Relaxed point defects in Pb2Ti3O8 (C2/m)

Each is one defect in a periodic cell, named by the atoms that it adds and removes. Nearby atoms may have rearranged, and its site needn't be the most stable one. Unless it was free, the lattice is the bulk crystal's, which may come from another functional.

One interstitial Zn atom (O40Pb10Ti15Zn, charge +2), loosely relaxed in r2SCAN+rVV10:
66
Lattice="-7.8605 -2.9997 4.7954 2.5994 -2.9997 9.6758 -6.1068 8.9991 -0.0283" pbc="T T T"
Ti -6.083 8.956 0.045
O -1.265 1.438 0.554
O -5.778 2.978 1.912
O -5.745 6.006 2.259
Ti -6.997 4.566 2.418
Ti -7.021 7.436 2.422
Ti -0.914 1.551 2.476
O -8.273 5.994 2.581
O -2.134 3.005 2.666
O -2.134 0.022 2.953
Pb -4.011 3.015 4.033
Pb -10.164 6.002 3.987
O -6.621 -1.558 4.337
O -6.64 1.569 4.311
O -6.581 4.331 4.303
O -0.482 -1.38 4.363
Zn -7.876 0.001 4.833
Ti -7.936 3.049 4.802
Ti -1.697 0.003 4.873
O -9.142 1.557 5.328
O -9.247 4.326 5.331
O -3.105 -1.33 5.382
O -3.078 1.368 5.393
O -3.048 4.619 5.387
Pb -11.726 2.997 5.649
Pb -5.135 0.03 5.718
Pb -5.614 5.963 5.655
O -7.502 -3.022 6.777
O -1.391 0.002 6.794
O -7.533 3.028 6.75
O -7.471 0.004 7.005
O -7.514 5.989 7.051
Ti -2.67 -1.627 7.264
Ti -8.714 1.445 7.282
Ti -2.631 1.628 7.288
Ti -8.777 4.516 7.251
Ti -2.651 4.482 7.27
O -3.939 -3.006 7.418
O -3.902 3.014 7.467
O -3.925 0.001 7.75
O -10.013 2.992 7.732
O -3.883 5.969 7.768
Pb -5.833 -3.026 8.845
Pb -0.154 -0.023 8.831
Pb -5.804 3.041 8.863
O -8.299 1.66 9.133
O -8.362 4.382 9.132
O -8.294 -1.641 9.153
O -2.229 -1.367 9.151
O -2.204 1.332 9.163
Ti -3.622 -0.005 9.663
Ti -9.63 2.999 9.66
O -4.881 -1.356 10.184
O -4.832 1.378 10.181
O -10.972 4.339 10.18
O -4.839 4.672 10.212
Pb -1.296 -3.016 10.512
Pb -7.337 0.025 10.5
O -9.261 3.014 11.582
O -3.175 -3.002 11.877
O -9.229 0.006 11.926
Ti -4.454 -4.441 12.059
Ti -4.387 -1.543 12.071
O -5.695 -3 12.342
O -5.668 0.026 12.566
O -10.033 1.675 13.984

One interstitial Zn atom (O40Pb10Ti15Zn), loosely relaxed in r2SCAN+rVV10:
66
Lattice="-7.8605 -2.9997 4.7954 2.5994 -2.9997 9.6758 -6.1068 8.9991 -0.0283" pbc="T T T"
O -1.15 1.414 0.587
Zn -4.051 2.972 1.163
O -5.771 5.939 2.16
Ti -7.076 4.566 2.39
Ti -7.007 7.435 2.369
O -8.297 6.025 2.543
O -1.921 2.983 2.822
O -2.072 0.003 2.916
Pb -10.169 5.97 4.019
Pb -3.924 3.009 4.129
O -6.571 1.653 4.216
O -6.64 4.376 4.24
O -6.452 -1.677 4.28
O -0.456 -1.44 4.338
Ti -7.778 -2.984 4.839
Ti -1.729 -0.047 4.85
Ti -7.905 2.971 4.793
O -3.08 -1.354 5.335
O -2.976 1.379 5.339
O -9.215 4.288 5.333
O -9.077 1.549 5.378
O -2.9 4.578 5.367
Pb -5.514 0.034 5.534
Pb -11.713 2.918 5.591
Pb -5.645 5.937 5.622
O -7.431 3.024 6.708
O -7.404 -3.062 6.762
O -1.445 -0.036 6.811
O -7.496 6.005 7.039
O -7.314 -0.022 7.094
Ti -2.661 -1.607 7.245
Ti -8.793 4.519 7.213
Ti -8.589 -1.461 7.29
Ti -8.578 1.415 7.264
Ti -2.615 1.555 7.272
Ti -2.629 4.427 7.285
O -3.941 -3.056 7.354
O -3.898 3.018 7.354
O -4.057 -0.01 7.624
O -9.919 2.955 7.722
O -3.821 5.983 7.753
Pb -5.82 -3.153 8.844
Pb -5.821 3.115 8.799
Pb 0.43 -0.051 8.887
O -2.479 -1.379 9.129
O -8.116 1.709 9.127
O -8.292 4.395 9.105
O -8.174 -1.76 9.156
O -2.46 1.316 9.164
Ti -3.932 -0.015 9.474
Ti -9.496 2.981 9.662
O -5.083 1.344 10.138
O -5.061 -1.38 10.15
O -10.845 4.29 10.176
O -4.788 4.687 10.198
Pb -1.203 -2.917 10.452
Pb -7.343 -0.038 10.523
O -3.32 0 11.478
O -9.153 2.973 11.58
O -3.076 -2.972 11.844
O -9.227 -0.056 12.016
Ti -4.311 -4.471 12.051
Ti -4.402 -1.59 12.067
O -5.586 -3.068 12.236
O -5.718 -0.03 12.569
O -10.039 1.609 13.977
